Crystal record: Mo4GaGeC2 (P-6m2)

Mo4GaGeC2 was built from V4GaGeC2 (P-6m2; itself a constructed crystal) by replacing V by Mo.

We optimised the atoms and lattice with plane-wave r2SCAN in our DFT code, keeping the symmetry. For comparison we relaxed it with PBEsol (our DFT code).

Computing times, on virtual CPUs of a shared Intel Xeon server
Method | k-points | One run
r2SCAN (our DFT code) | 15×15×3 | 93 s on 1 CPU
PBEsol (our DFT code) | 15×15×3 | 71 s on 1 CPU
rSCAN (GPAW) | 15×15×3 | not given
MS0 (VASP) | 15×15×3 | not given
HSE06 (our DFT code) | 12×12×3 | 79 s on 6 CPUs
One run is the wall time to compute the 8-atom cell from scratch, at fixed geometry with those k-points, plus any analysis of its bands, orbitals and charges, which differs between methods.

The formation energy's elemental references include diamond-cubic C. The resistivity is only the part that phonons cause in a perfect, ordered crystal, by the Boltzmann equation with harmonic phonons and no thermal expansion. In tests, half of 74 compounds measured 1.1 to 2 times r2SCAN's value, or 1.2 to 2.1 times PBEsol's, in part from their defects. A quarter measured more, carbides often several times as much, and a few about a third less than was computed. With a mean free path under about 3 nm a real metal's resistivity begins to saturate. That is left out, and may be why PBEsol puts titanium's and vanadium's about 25% high. Vanadium's is 60% high in r2SCAN, which makes its coupling too strong. The mean over directions is the inverse of the mean conductivity, and is near a polycrystal's value.

The crystal is hexagonal (P-6m2). Its primitive cell in extended XYZ format, in Å:
8
Lattice="3.1039 0 0 -1.552 2.6881 0 0 0 12.7315" pbc="T T T"
C 1.552 0.896 3.22
C 1.552 0.896 9.511
Mo 0 0 4.372
Mo 0 0 8.359
Mo 0 1.792 2.103
Mo 0 1.792 10.628
Ga 0 0 0
Ge 0 1.792 6.366

Property | Method and value
Formation energy (eV/atom) | r2SCAN gives −0.122, PBEsol gives −0.182
Volume per atom (Å³) | r2SCAN gives 13.28, PBEsol gives 13.04
Resistivity from phonons at 300 K (mean over directions), in μΩ cm | r2SCAN gives 37.7, PBEsol gives 29.8
Bulk modulus (GPa) | PBEsol gives 218

It has no band gap in r2SCAN, and the states at the Fermi level are mainly Mo d. It has none in HSE06 either.

At 0 K, r2SCAN finds no imaginary vibration in a supercell of 400 atoms.